Relaxed structures from a DFT study of the coincidence interface of NiAl(110) with bcc Ta(110)

They can include metastable forms and reference structures, such as a clean host or a free molecule. Learned potentials proposed many of the starting structures, and made any amorphous part.

A slab (Al23Ni23Ta36), relaxed in r2SCAN with the first 9 atoms held:
82
Lattice="8.5906 0 0 2.8635 8.0993 0 0 0 28.2311" pbc="T T F"
Ta 0.955 1.35 22.231
Ta 3.818 1.35 22.231
Ta 6.682 1.35 22.231
Ta 2.864 4.05 22.231
Ta 5.727 4.05 22.231
Ta 8.591 4.05 22.231
Ta 4.773 6.749 22.231
Ta 7.636 6.749 22.231
Ta 10.5 6.749 22.231
Al 1.677 3.743 7.002
Al 4.534 3.749 6.997
Al 7.404 3.748 6.988
Al 4.537 7.804 6.978
Al 7.411 7.804 6.961
Al 10.262 7.807 6.972
Ni 5.963 5.771 7.133
Ni 8.861 5.772 7.131
Ni 3.107 1.725 7.163
Ni 5.973 1.734 7.166
Ni 8.822 1.735 7.173
Ni 3.097 5.769 7.167
Al 7.423 5.765 9.006
Al 1.667 1.733 9.067
Al 4.536 1.735 9.065
Al 7.385 1.726 9.081
Ni 5.981 3.751 9.14
Al 4.545 5.773 9.053
Al 10.269 5.764 9.082
Ni 3.098 7.795 9.067
Ni 6.008 7.798 9.074
Ni 8.815 7.794 9.101
Ni 8.822 3.743 9.156
Ni 3.106 3.76 9.165
Ni 3.101 1.768 11.043
Ni 6.043 5.741 10.963
Ni 8.803 5.736 11.024
Al 4.605 7.82 11.014
Ni 5.917 1.745 11.08
Ni 8.787 1.685 11.083
Ni 3.168 5.781 11.105
Al 10.224 7.781 11.064
Al 7.398 3.748 11.247
Al 1.656 3.757 11.205
Al 4.542 3.775 11.202
Al 7.403 7.755 11.163
Ni 3.224 7.659 12.93
Al 10.197 5.931 13.033
Al 5.053 6.059 13.045
Al 4.356 1.522 13.076
Al 7.25 1.539 13.091
Al 1.535 1.661 13.08
Ni 7.639 6.34 13.243
Ni 5.911 3.726 13.282
Ni 3.108 3.834 13.279
Ni 8.772 3.849 13.331
Ta 8.604 8.023 15.198
Ta 5.747 8.056 15.175
Ta 0.019 0.042 15.315
Ta 6.653 5.331 15.331
Ta 3.755 5.396 15.337
Ta 4.85 2.696 15.43
Ta 7.709 2.729 15.455
Ta 1.998 2.757 15.458
Ta 9.48 5.342 15.5
Ta 3.805 1.319 17.623
Ta 6.666 1.319 17.638
Ta 4.774 6.764 17.609
Ta 7.636 6.763 17.62
Ta 0.961 1.338 17.667
Ta 2.892 4.067 17.695
Ta 5.74 4.056 17.681
Ta 8.594 4.051 17.727
Ta 10.506 6.76 17.674
Ta 0.002 0.002 19.985
Ta 5.725 0.004 19.98
Ta 1.91 2.693 20.009
Ta 4.768 2.695 19.995
Ta 7.626 2.694 20.012
Ta 3.826 5.406 19.998
Ta 6.679 5.407 19.995
Ta 9.548 5.41 20.012
Ta 5.73 8.096 19.966

A slab (Al29Ni29Ta36), relaxed in r2SCAN with the first 9 atoms held:
94
Lattice="8.5906 0 0 2.8635 8.0993 0 0 0 28.2311" pbc="T T F"
Ta 0.961 1.364 22.231
Ta 3.825 1.364 22.231
Ta 6.688 1.364 22.231
Ta 2.87 4.063 22.231
Ta 5.734 4.063 22.231
Ta 8.597 4.063 22.231
Ta 4.779 6.763 22.231
Ta 7.643 6.763 22.231
Ta 10.506 6.763 22.231
Al 0.732 0.39 4.938
Al 3.579 0.389 4.947
Al 6.457 0.389 4.941
Al 9.315 4.458 4.949
Al 3.587 4.449 4.951
Al 6.453 4.453 4.95
Ni 2.153 2.424 5.115
Ni 5.018 2.416 5.106
Ni 7.891 2.425 5.106
Ni 10.757 6.472 5.149
Ni 5.015 6.467 5.158
Ni 7.881 6.474 5.152
Ni 5.019 0.391 7.048
Ni 7.901 0.396 7.042
Al 3.589 2.42 7.026
Al 6.459 2.422 7.013
Al 9.311 2.426 7.029
Ni 2.147 0.39 7.077
Ni 5.02 4.443 7.062
Ni 2.154 4.455 7.073
Ni 7.883 4.457 7.076
Al 3.588 6.467 7.081
Al 6.448 6.47 7.074
Al 9.32 6.471 7.062
Al 6.475 0.388 9.017
Ni 2.147 2.415 9.024
Ni 5.051 2.417 9.031
Al 0.731 0.384 9.09
Al 3.592 0.392 9.061
Ni 7.869 2.414 9.054
Al 6.445 4.449 9.066
Al 9.303 4.441 9.082
Al 3.578 4.45 9.07
Ni 5.02 6.479 9.146
Ni 7.897 6.466 9.122
Ni 10.733 6.462 9.136
Ni 5.093 0.352 10.969
Ni 7.85 0.35 11.034
Al 3.65 2.434 11
Al 9.277 2.395 11.049
Ni 5.014 4.482 11.047
Ni 2.222 0.394 11.117
Al 6.452 2.371 11.143
Ni 2.108 4.398 11.09
Ni 7.826 4.46 11.081
Al 3.57 6.473 11.202
Al 6.453 6.49 11.202
Al 9.312 6.461 11.249
Ni 2.274 2.282 12.929
Al 0.66 0.55 13.032
Al 4.108 0.684 13.048
Al 6.268 4.227 13.078
Al 9.161 4.252 13.091
Al 3.452 4.377 13.08
Ni 6.692 0.965 13.247
Ni 7.818 6.44 13.289
Ni 5.017 6.541 13.286
Ni 10.685 6.563 13.338
Ta 7.662 2.636 15.202
Ta 4.804 2.668 15.181
Ta 2.812 0.005 15.336
Ta 1.939 2.749 15.318
Ta 8.573 8.041 15.33
Ta 6.768 5.401 15.431
Ta 9.629 5.434 15.458
Ta 3.917 5.464 15.461
Ta 11.398 8.053 15.499
Ta 3.83 1.374 17.608
Ta 6.693 1.373 17.62
Ta 5.723 4.028 17.624
Ta 8.585 4.028 17.639
Ta 0.971 1.37 17.673
Ta 2.88 4.047 17.667
Ta 4.811 6.778 17.695
Ta 7.659 6.767 17.681
Ta 10.514 6.76 17.727
Ta 0.011 0.022 20.012
Ta 2.88 0.019 19.998
Ta 5.734 0.019 19.996
Ta 1.918 2.713 19.985
Ta 4.784 2.708 19.967
Ta 7.642 2.716 19.98
Ta 3.827 5.404 20.009
Ta 6.686 5.406 19.995
Ta 9.544 5.406 20.012

A slab (Al25Ni25Ta36), relaxed in r2SCAN with the first 9 atoms held:
86
Lattice="8.5906 0 0 2.8635 8.0993 0 0 0 28.2311" pbc="T T F"
Ta 0.96 1.365 22.231
Ta 3.823 1.365 22.231
Ta 6.687 1.365 22.231
Ta 2.869 4.065 22.231
Ta 5.732 4.065 22.231
Ta 8.596 4.065 22.231
Ta 4.778 6.765 22.231
Ta 7.641 6.765 22.231
Ta 10.505 6.765 22.231
Al 7.636 6.785 6.539
Al 10.499 6.787 6.55
Al 1.911 2.736 6.616
Al 4.773 2.742 6.613
Al 7.638 2.733 6.615
Al 4.779 6.788 6.571
Ni 0.48 0.714 6.781
Ni 3.351 0.72 6.786
Ni 6.196 0.715 6.777
Ni 3.338 4.762 6.779
Ni 6.215 4.759 6.782
Ni 9.063 4.752 6.777
Ni 3.322 6.787 8.642
Ni 6.239 6.783 8.638
Ni 9.065 6.788 8.623
Al 1.924 0.724 8.698
Al 4.766 0.734 8.71
Al 7.627 0.72 8.692
Al 7.638 4.737 8.707
Al 1.899 4.751 8.691
Al 4.786 4.755 8.693
Ni 6.2 2.732 8.758
Ni 9.071 2.72 8.78
Ni 3.343 2.76 8.773
Al 4.827 6.784 10.561
Al 7.677 6.787 10.603
Al 10.411 6.79 10.636
Ni 0.471 0.698 10.705
Ni 6.189 0.736 10.749
Ni 9.071 4.748 10.742
Ni 3.336 4.768 10.703
Ni 3.347 0.699 10.797
Al 1.912 2.728 10.806
Al 7.644 2.722 10.792
Al 4.763 2.758 10.793
Ni 6.22 4.774 10.795
Ni 3.369 6.776 12.311
Al 1.831 0.731 12.831
Al 7.613 0.694 12.811
Al 4.812 0.896 12.83
Al 7.743 4.611 12.827
Al 4.726 4.688 12.846
Al 1.931 4.769 12.795
Ni 8.846 6.798 12.754
Ni 3.266 2.723 12.923
Ni 9.104 2.699 12.92
Ni 6.244 2.777 12.865
Al 6.402 6.782 12.86
Ni 4.604 6.771 14.275
Ni 10.711 6.756 14.259
Ta 1.896 2.747 15.233
Ta 4.802 2.672 15.205
Ta 7.595 2.744 15.196
Ta 6.023 0.102 15.261
Ta 3.255 0.267 15.296
Ta 6.367 5.232 15.28
Ta 9.127 5.242 15.278
Ta 0.331 0.39 15.438
Ta 3.477 5.065 15.466
Ta 4.786 6.77 17.57
Ta 7.641 6.761 17.6
Ta 10.487 6.772 17.563
Ta 3.884 1.38 17.71
Ta 6.732 1.378 17.675
Ta 5.681 4.04 17.679
Ta 8.528 4.055 17.696
Ta 1.015 1.423 17.76
Ta 2.803 4.017 17.777
Ta 0.002 0.005 19.98
Ta 5.738 0.009 19.977
Ta 1.909 2.716 20.025
Ta 4.784 2.712 20.005
Ta 7.632 2.72 20.002
Ta 3.82 5.432 19.985
Ta 6.679 5.422 19.979
Ta 9.537 5.436 19.98
Ta 5.741 8.094 19.978

A slab (Al31Ni31Ta36), relaxed in r2SCAN with the first 9 atoms held:
98
Lattice="8.5906 0 0 2.8635 8.0993 0 0 0 28.2311" pbc="T T F"
Ta 0.961 1.364 22.231
Ta 3.825 1.364 22.231
Ta 6.688 1.364 22.231
Ta 2.87 4.063 22.231
Ta 5.734 4.063 22.231
Ta 8.597 4.063 22.231
Ta 4.779 6.763 22.231
Ta 7.643 6.763 22.231
Ta 10.506 6.763 22.231
Al 3.826 3.406 4.567
Al 6.687 3.405 4.568
Al 9.547 3.41 4.564
Al 3.824 7.431 4.561
Al 6.685 7.434 4.565
Al 9.55 7.43 4.569
Ni 2.389 1.374 4.696
Ni 5.259 1.367 4.713
Ni 8.116 1.367 4.701
Ni 2.395 5.419 4.783
Ni 5.255 5.42 4.782
Ni 8.114 5.417 4.783
Al 0.962 1.37 6.602
Al 3.818 1.369 6.605
Al 6.69 1.37 6.62
Ni 2.386 3.398 6.688
Ni 5.256 3.394 6.688
Ni 8.122 3.398 6.694
Al 3.825 5.416 6.701
Al 6.685 5.419 6.701
Al 9.549 5.423 6.696
Ni 5.25 7.439 6.688
Ni 8.116 7.444 6.688
Ni 10.989 7.443 6.689
Ni 2.393 1.371 8.589
Ni 5.234 1.372 8.596
Ni 8.146 1.368 8.594
Al 3.811 3.399 8.703
Al 6.701 3.407 8.704
Al 9.54 3.414 8.716
Ni 2.386 5.413 8.736
Ni 8.121 5.452 8.749
Al 3.822 7.424 8.714
Al 6.673 7.439 8.702
Al 9.564 7.441 8.699
Ni 5.253 5.397 8.757
Al 6.725 1.37 10.538
Al 1.004 1.373 10.587
Al 3.742 1.376 10.639
Ni 5.248 3.39 10.717
Ni 8.113 7.448 10.716
Ni 2.37 3.419 10.767
Ni 8.122 3.379 10.819
Al 3.827 5.41 10.786
Al 6.688 5.415 10.8
Al 9.539 5.442 10.789
Ni 5.255 7.436 10.758
Ni 10.993 7.465 10.812
Ni 5.302 1.364 12.319
Ni 2.151 1.392 12.767
Al 8.283 1.377 12.823
Al 3.797 3.381 12.812
Al 6.597 3.43 12.841
Al 9.586 3.588 12.839
Al 3.923 7.306 12.831
Al 6.706 7.463 12.797
Ni 5.284 5.396 12.918
Ni 8.039 5.413 12.926
Ni 2.434 5.463 12.866
Al 9.5 7.369 12.854
Ni 4.034 1.353 14.258
Ni 6.517 1.366 14.289
Ta 3.781 5.443 15.2
Ta 6.673 5.438 15.237
Ta 9.582 5.367 15.21
Ta 2.211 2.799 15.263
Ta 8.036 2.96 15.287
Ta 5.315 7.935 15.275
Ta 11.147 7.936 15.274
Ta 5.104 3.087 15.439
Ta 8.251 7.754 15.464
Ta 0.965 1.359 17.6
Ta 3.809 1.369 17.564
Ta 6.7 1.366 17.567
Ta 2.917 4.075 17.677
Ta 8.66 4.075 17.708
Ta 10.459 6.739 17.68
Ta 4.714 6.753 17.696
Ta 5.791 4.119 17.761
Ta 7.581 6.711 17.778
Ta 2.858 0.034 19.979
Ta 5.732 0.029 19.984
Ta 8.591 0.02 19.978
Ta 1.922 2.706 19.977
Ta 4.778 2.703 19.98
Ta 7.653 2.692 19.977
Ta 3.817 5.418 20.003
Ta 6.685 5.413 20.025
Ta 9.559 5.409 20.005

A slab (Al24Ni24Ta36), relaxed in r2SCAN with the first 9 atoms held:
84
Lattice="8.5906 0 0 2.8635 8.0993 0 0 0 28.2311" pbc="T T F"
Ta 0.962 1.364 22.231
Ta 3.826 1.364 22.231
Ta 6.689 1.364 22.231
Ta 2.871 4.064 22.231
Ta 5.735 4.064 22.231
Ta 8.598 4.064 22.231
Ta 4.78 6.764 22.231
Ta 7.644 6.764 22.231
Ta 10.507 6.764 22.231
Al 0.008 0.014 6.852
Al 2.871 0.014 6.852
Al 5.735 0.014 6.852
Al 2.871 4.064 6.858
Al 5.735 4.064 6.858
Al 8.598 4.064 6.858
Ni 1.44 2.039 7.036
Ni 4.304 2.039 7.036
Ni 7.167 2.039 7.036
Ni 4.302 6.088 7.036
Ni 7.166 6.088 7.036
Ni 10.029 6.088 7.036
Al 2.873 2.041 8.947
Al 5.737 2.041 8.947
Al 8.6 2.041 8.947
Al 2.869 6.087 8.947
Al 5.733 6.087 8.947
Al 8.596 6.087 8.947
Ni 1.44 0.014 8.974
Ni 4.303 0.014 8.974
Ni 7.167 0.014 8.974
Ni 1.44 4.064 8.977
Ni 4.303 4.064 8.977
Ni 7.167 4.064 8.977
Al 0.008 0.014 10.983
Al 2.871 0.014 10.983
Al 5.735 0.014 10.983
Ni 1.448 2.06 10.965
Ni 4.311 2.06 10.965
Ni 7.175 2.06 10.965
Al 2.871 4.064 10.999
Al 5.735 4.064 10.999
Al 8.598 4.064 10.999
Ni 4.295 6.067 10.965
Ni 7.159 6.067 10.965
Ni 10.022 6.067 10.965
Ni 1.44 0.014 13.02
Ni 4.303 0.014 13.02
Ni 7.167 0.014 13.02
Al 2.904 2.008 12.99
Al 5.768 2.008 12.99
Al 8.631 2.008 12.99
Ni 1.44 4.064 13.047
Ni 4.303 4.064 13.047
Ni 7.167 4.064 13.047
Al 2.838 6.12 12.99
Al 5.702 6.12 12.99
Al 8.565 6.12 12.99
Ta 0.008 0.014 15.273
Ta 2.871 0.014 15.273
Ta 5.735 0.014 15.273
Ta 1.575 2.647 15.351
Ta 4.438 2.647 15.351
Ta 7.302 2.647 15.351
Ta 4.168 5.481 15.351
Ta 7.031 5.481 15.351
Ta 9.895 5.481 15.351
Ta 2.871 4.064 17.631
Ta 5.735 4.064 17.631
Ta 8.598 4.064 17.631
Ta 0.924 1.343 17.683
Ta 3.787 1.343 17.683
Ta 6.651 1.343 17.683
Ta 4.819 6.785 17.683
Ta 7.683 6.785 17.683
Ta 10.546 6.785 17.683
Ta 0.008 0.014 20.001
Ta 2.871 0.014 20.001
Ta 5.735 0.014 20.001
Ta 1.901 2.717 19.986
Ta 4.765 2.717 19.986
Ta 7.628 2.717 19.986
Ta 3.841 5.411 19.986
Ta 6.705 5.411 19.986
Ta 9.568 5.411 19.986

A slab (Al24Ni24Ta36), relaxed in r2SCAN with the first 9 atoms held:
84
Lattice="8.5906 0 0 2.8635 8.0993 0 0 0 28.2311" pbc="T T F"
Ta 0.953 1.353 22.231
Ta 3.816 1.353 22.231
Ta 6.68 1.353 22.231
Ta 2.862 4.053 22.231
Ta 5.725 4.053 22.231
Ta 8.589 4.053 22.231
Ta 4.771 6.753 22.231
Ta 7.634 6.753 22.231
Ta 10.498 6.753 22.231
Al 0.475 0.676 6.855
Al 3.338 0.676 6.855
Al 6.202 0.676 6.855
Al 3.34 4.73 6.855
Al 6.203 4.73 6.855
Al 9.067 4.73 6.855
Ni 1.907 2.703 7.025
Ni 4.771 2.703 7.025
Ni 7.634 2.703 7.025
Ni 4.771 6.753 7.037
Ni 7.634 6.753 7.037
Ni 10.498 6.753 7.037
Al 3.339 2.703 8.935
Al 6.203 2.703 8.935
Al 9.066 2.703 8.935
Al 3.339 6.753 8.944
Al 6.203 6.753 8.944
Al 9.066 6.753 8.944
Ni 1.904 0.687 8.982
Ni 4.768 0.687 8.982
Ni 7.632 0.687 8.982
Ni 1.91 4.719 8.982
Ni 4.774 4.719 8.982
Ni 7.637 4.719 8.982
Al 0.461 0.676 10.993
Al 3.325 0.676 10.993
Al 6.188 0.676 10.993
Ni 1.907 2.703 10.957
Ni 4.771 2.703 10.957
Ni 7.634 2.703 10.957
Al 3.353 4.73 10.993
Al 6.217 4.73 10.993
Al 9.08 4.73 10.993
Ni 4.771 6.753 10.958
Ni 7.634 6.753 10.958
Ni 10.498 6.753 10.958
Ni 1.862 0.715 13.034
Ni 4.726 0.715 13.034
Ni 7.589 0.715 13.034
Al 3.339 2.703 12.995
Al 6.203 2.703 12.995
Al 9.066 2.703 12.995
Ni 1.953 4.691 13.034
Ni 4.816 4.691 13.034
Ni 7.68 4.691 13.034
Al 3.339 6.753 12.96
Al 6.203 6.753 12.96
Al 9.066 6.753 12.96
Ta 0.141 0.074 15.321
Ta 3.004 0.074 15.321
Ta 5.868 0.074 15.321
Ta 3.674 5.332 15.321
Ta 6.537 5.332 15.321
Ta 9.401 5.332 15.321
Ta 1.907 2.703 15.375
Ta 4.771 2.703 15.375
Ta 7.634 2.703 15.375
Ta 4.771 6.753 17.621
Ta 7.634 6.753 17.621
Ta 10.498 6.753 17.621
Ta 0.977 1.353 17.687
Ta 3.84 1.353 17.687
Ta 6.704 1.353 17.687
Ta 2.838 4.054 17.687
Ta 5.701 4.054 17.687
Ta 8.565 4.054 17.687
Ta 1.907 2.703 20.004
Ta 4.771 2.703 20.004
Ta 7.634 2.703 20.004
Ta 3.816 5.408 19.988
Ta 6.679 5.408 19.988
Ta 9.543 5.408 19.988
Ta 2.862 8.097 19.988
Ta 5.726 8.097 19.988
Ta 8.59 8.097 19.988

A slab (Al30Ni30Ta36), relaxed in r2SCAN with the first 9 atoms held:
96
Lattice="8.5906 0 0 2.8635 8.0993 0 0 0 28.2311" pbc="T T F"
Ta 0.962 1.365 22.231
Ta 3.825 1.365 22.231
Ta 6.689 1.365 22.231
Ta 2.871 4.065 22.231
Ta 5.734 4.065 22.231
Ta 8.598 4.065 22.231
Ta 4.78 6.765 22.231
Ta 7.643 6.765 22.231
Ta 10.507 6.765 22.231
Al 3.825 3.391 4.837
Al 6.689 3.391 4.837
Al 9.552 3.391 4.837
Al 3.825 7.44 4.837
Al 6.689 7.44 4.837
Al 9.552 7.44 4.837
Ni 2.394 1.365 5.021
Ni 5.257 1.365 5.021
Ni 8.121 1.365 5.021
Ni 2.394 5.415 5.016
Ni 5.257 5.415 5.016
Ni 8.121 5.415 5.016
Al 0.962 1.365 6.934
Al 3.825 1.365 6.934
Al 6.689 1.365 6.934
Al 3.825 5.415 6.929
Al 6.689 5.415 6.929
Al 9.552 5.415 6.929
Ni 2.393 3.387 6.955
Ni 5.256 3.387 6.955
Ni 8.12 3.387 6.955
Ni 5.258 7.443 6.955
Ni 8.121 7.443 6.955
Ni 10.985 7.443 6.955
Ni 2.394 5.415 8.947
Ni 5.257 5.415 8.947
Ni 8.121 5.415 8.947
Ni 2.394 1.365 8.958
Ni 5.257 1.365 8.958
Ni 8.121 1.365 8.958
Al 3.823 3.39 8.963
Al 6.686 3.39 8.963
Al 9.55 3.39 8.963
Al 3.828 7.44 8.963
Al 6.691 7.44 8.963
Al 9.555 7.44 8.963
Al 0.962 1.365 11.006
Al 3.825 1.365 11.006
Al 6.689 1.365 11.006
Ni 2.385 3.368 10.984
Ni 5.248 3.368 10.984
Ni 8.112 3.368 10.984
Al 3.825 5.415 10.982
Al 6.689 5.415 10.982
Al 9.552 5.415 10.982
Ni 5.266 7.462 10.984
Ni 8.129 7.462 10.984
Ni 10.993 7.462 10.984
Al 3.791 3.423 12.996
Al 6.655 3.423 12.996
Al 9.518 3.423 12.996
Ni 2.394 5.415 13.031
Ni 5.257 5.415 13.031
Ni 8.121 5.415 13.031
Al 3.859 7.407 12.996
Al 6.723 7.407 12.996
Al 9.587 7.407 12.996
Ni 2.394 1.365 13.064
Ni 5.257 1.365 13.064
Ni 8.121 1.365 13.064
Ta 3.825 5.415 15.283
Ta 6.689 5.415 15.283
Ta 9.552 5.415 15.283
Ta 2.257 2.786 15.353
Ta 5.121 2.786 15.353
Ta 7.984 2.786 15.353
Ta 5.394 8.044 15.353
Ta 8.257 8.044 15.353
Ta 11.121 8.044 15.353
Ta 0.962 1.365 17.632
Ta 3.825 1.365 17.632
Ta 6.689 1.365 17.632
Ta 2.907 4.086 17.687
Ta 5.771 4.086 17.687
Ta 8.634 4.086 17.687
Ta 4.743 6.744 17.687
Ta 7.607 6.744 17.687
Ta 10.471 6.744 17.687
Ta 2.857 0.019 19.987
Ta 5.72 0.019 19.987
Ta 8.584 0.019 19.987
Ta 1.93 2.712 19.987
Ta 4.794 2.712 19.987
Ta 7.657 2.712 19.987
Ta 3.825 5.415 20.002
Ta 6.689 5.415 20.002
Ta 9.552 5.415 20.002

A periodic cell (Al48Ni48Ta36), relaxed in r2SCAN with the first 21 atoms held:
132
Lattice="8.5906 0 0 2.8635 8.0993 0 1.9081 0.719 25.8135" pbc="T T T"
Ni 2.612 3.696 1.147
Ni 5.476 3.696 1.147
Ni 8.339 3.696 1.147
Ni 5.478 7.743 1.119
Ni 8.341 7.743 1.119
Ni 11.205 7.743 1.119
Al 1.141 1.703 1.176
Al 4.005 1.703 1.176
Al 6.868 1.703 1.176
Al 4.082 5.687 1.176
Al 6.946 5.687 1.176
Al 9.809 5.687 1.176
Ta 4.364 1.773 24.635
Ta 7.228 1.773 24.635
Ta 10.091 1.773 24.635
Ta 4.667 7.039 24.638
Ta 7.531 7.039 24.638
Ta 10.395 7.039 24.638
Ta 5.953 4.404 24.704
Ta 8.816 4.404 24.704
Ta 11.68 4.404 24.704
Ni 2.601 1.651 3.192
Ni 5.465 1.651 3.192
Ni 8.329 1.651 3.192
Al 4.043 3.697 3.191
Al 6.907 3.697 3.191
Al 9.77 3.697 3.191
Ni 2.622 5.746 3.19
Ni 5.486 5.746 3.19
Ni 8.349 5.746 3.19
Al 4.044 7.749 3.17
Al 6.908 7.749 3.17
Al 9.771 7.749 3.17
Al 1.177 1.677 5.218
Al 4.04 1.677 5.218
Al 6.904 1.677 5.218
Ni 2.611 3.702 5.217
Ni 5.475 3.702 5.217
Ni 8.338 3.702 5.217
Al 4.046 5.727 5.215
Al 6.909 5.727 5.215
Al 9.773 5.727 5.215
Ni 5.475 7.751 5.206
Ni 8.338 7.751 5.206
Ni 11.202 7.751 5.206
Ni 2.61 1.677 7.249
Ni 5.474 1.677 7.249
Ni 8.338 1.677 7.249
Al 4.042 3.706 7.243
Al 6.906 3.706 7.243
Al 9.77 3.706 7.243
Ni 2.611 5.734 7.239
Ni 5.475 5.734 7.239
Ni 8.338 5.734 7.239
Al 4.043 7.755 7.235
Al 6.906 7.755 7.235
Al 9.77 7.755 7.235
Al 4.042 1.686 9.272
Al 6.905 1.686 9.272
Al 9.769 1.686 9.272
Ni 2.61 3.707 9.269
Ni 5.473 3.707 9.269
Ni 8.337 3.707 9.269
Al 4.042 5.735 9.265
Al 6.906 5.735 9.265
Al 9.769 5.735 9.265
Ni 5.474 7.764 9.259
Ni 8.338 7.764 9.259
Ni 11.201 7.764 9.259
Ni 2.61 1.691 11.301
Ni 5.473 1.691 11.301
Ni 8.337 1.691 11.301
Al 4.039 3.715 11.292
Al 6.902 3.715 11.292
Al 9.766 3.715 11.292
Ni 5.473 5.74 11.29
Ni 8.337 5.74 11.29
Ni 11.201 5.74 11.29
Al 4.044 7.765 11.289
Al 6.908 7.765 11.289
Al 9.771 7.765 11.289
Al 4.041 1.694 13.337
Al 6.904 1.694 13.337
Al 9.768 1.694 13.337
Ni 2.599 3.697 13.318
Ni 5.462 3.697 13.318
Ni 8.326 3.697 13.318
Al 4.041 5.746 13.316
Al 6.905 5.746 13.316
Al 9.768 5.746 13.316
Ni 5.483 7.792 13.315
Ni 8.347 7.792 13.315
Ni 11.21 7.792 13.315
Al 4.002 3.757 15.331
Al 6.866 3.757 15.331
Al 9.729 3.757 15.331
Al 4.08 7.741 15.331
Al 6.944 7.741 15.331
Al 9.807 7.741 15.331
Ni 2.607 1.701 15.388
Ni 5.471 1.701 15.388
Ni 8.334 1.701 15.388
Ni 5.472 5.747 15.361
Ni 8.336 5.747 15.361
Ni 11.199 5.747 15.361
Ta 4.04 5.76 17.617
Ta 6.904 5.76 17.617
Ta 9.767 5.76 17.617
Ta 2.461 3.124 17.683
Ta 5.325 3.124 17.683
Ta 8.188 3.124 17.683
Ta 5.628 8.391 17.685
Ta 8.492 8.391 17.685
Ta 11.355 8.391 17.685
Ta 4.059 1.702 19.979
Ta 6.922 1.702 19.979
Ta 9.786 1.702 19.979
Ta 3.12 4.425 20.017
Ta 5.983 4.425 20.017
Ta 8.847 4.425 20.017
Ta 4.949 7.096 20.028
Ta 7.812 7.096 20.028
Ta 10.676 7.096 20.028
Ta 5.043 3.068 22.293
Ta 7.907 3.068 22.293
Ta 10.77 3.068 22.293
Ta 4.009 5.739 22.304
Ta 6.872 5.739 22.304
Ta 9.736 5.739 22.304
Ta 5.933 8.462 22.341
Ta 8.797 8.462 22.341
Ta 11.66 8.462 22.341

A slab (Al48Ni48Ta36), relaxed in r2SCAN with the first 21 atoms held:
132
Lattice="8.5906 0 0 2.8635 8.0993 0 0 0 36.5851" pbc="T T F"
Ta 1.503 1.775 13.52
Ta 4.367 1.775 13.52
Ta 7.23 1.775 13.52
Ta 4.67 7.041 13.52
Ta 7.533 7.041 13.52
Ta 10.397 7.041 13.52
Ta 3.086 4.408 13.588
Ta 5.95 4.408 13.588
Ta 8.814 4.408 13.588
Ni 1.655 0.358 15.816
Ni 4.518 0.358 15.816
Ni 7.382 0.358 15.816
Ni 1.655 4.408 15.844
Ni 4.518 4.408 15.844
Ni 7.382 4.408 15.844
Al 3.048 2.416 15.874
Al 5.911 2.416 15.874
Al 8.775 2.416 15.874
Al 3.125 6.4 15.874
Al 5.989 6.4 15.874
Al 8.852 6.4 15.874
Ta 0.223 0.358 6.641
Ta 3.086 0.358 6.641
Ta 5.95 0.358 6.641
Ta 2.126 3.047 6.64
Ta 4.99 3.047 6.64
Ta 7.853 3.047 6.64
Ta 4.047 5.769 6.64
Ta 6.91 5.769 6.64
Ta 9.774 5.769 6.64
Ta 1.19 1.705 8.887
Ta 4.054 1.705 8.887
Ta 6.917 1.705 8.887
Ta 3.086 4.408 8.867
Ta 5.95 4.408 8.867
Ta 8.814 4.408 8.867
Ta 4.983 7.111 8.887
Ta 7.846 7.111 8.887
Ta 10.71 7.111 8.887
Ta 0.223 0.358 11.239
Ta 3.086 0.358 11.239
Ta 5.95 0.358 11.239
Ta 2.167 3.079 11.186
Ta 5.031 3.079 11.186
Ta 7.894 3.079 11.186
Ta 4.006 5.738 11.186
Ta 6.869 5.738 11.186
Ta 9.733 5.738 11.186
Al 0.223 0.358 17.868
Al 3.086 0.358 17.868
Al 5.95 0.358 17.868
Ni 1.645 2.361 17.888
Ni 4.508 2.361 17.888
Ni 7.372 2.361 17.888
Al 3.086 4.408 17.89
Al 5.95 4.408 17.89
Al 8.814 4.408 17.89
Ni 4.528 6.455 17.888
Ni 7.392 6.455 17.888
Ni 10.255 6.455 17.888
Ni 1.655 0.358 19.907
Ni 4.518 0.358 19.907
Ni 7.382 0.358 19.907
Al 3.084 2.383 19.914
Al 5.947 2.383 19.914
Al 8.811 2.383 19.914
Ni 1.655 4.408 19.918
Ni 4.518 4.408 19.918
Ni 7.382 4.408 19.918
Al 3.089 6.433 19.914
Al 5.953 6.433 19.914
Al 8.816 6.433 19.914
Al 0.223 0.358 21.936
Al 3.086 0.358 21.936
Al 5.95 0.358 21.936
Ni 1.654 2.38 21.939
Ni 4.518 2.38 21.939
Ni 7.381 2.38 21.939
Al 3.086 4.408 21.943
Al 5.95 4.408 21.943
Al 8.814 4.408 21.943
Ni 4.519 6.437 21.939
Ni 7.382 6.437 21.939
Ni 10.246 6.437 21.939
Ni 1.655 0.358 23.96
Ni 4.518 0.358 23.96
Ni 7.382 0.358 23.96
Al 3.086 2.384 23.968
Al 5.95 2.384 23.968
Al 8.814 2.384 23.968
Ni 1.655 4.408 23.971
Ni 4.518 4.408 23.971
Ni 7.382 4.408 23.971
Al 3.087 6.433 23.968
Al 5.95 6.433 23.968
Al 8.814 6.433 23.968
Al 0.223 0.358 25.985
Al 3.086 0.358 25.985
Al 5.95 0.358 25.985
Ni 1.655 2.383 26.005
Ni 4.518 2.383 26.005
Ni 7.382 2.383 26.005
Al 3.086 4.408 25.99
Al 5.95 4.408 25.99
Al 8.814 4.408 25.99
Ni 4.518 6.433 26.005
Ni 7.382 6.433 26.005
Ni 10.245 6.433 26.005
Ni 1.655 0.358 27.995
Ni 4.518 0.358 27.995
Ni 7.382 0.358 27.995
Al 3.087 2.383 28.024
Al 5.95 2.383 28.024
Al 8.814 2.383 28.024
Ni 1.655 4.408 28
Ni 4.518 4.408 28
Ni 7.382 4.408 28
Al 3.086 6.433 28.024
Al 5.95 6.433 28.024
Al 8.813 6.433 28.024
Ni 1.655 2.383 29.936
Ni 4.518 2.383 29.936
Ni 7.382 2.383 29.936
Ni 4.518 6.433 29.936
Ni 7.382 6.433 29.936
Ni 10.245 6.433 29.936
Al 0.223 0.358 30.12
Al 3.086 0.358 30.12
Al 5.95 0.358 30.12
Al 3.086 4.408 30.121
Al 5.95 4.408 30.121
Al 8.814 4.408 30.121
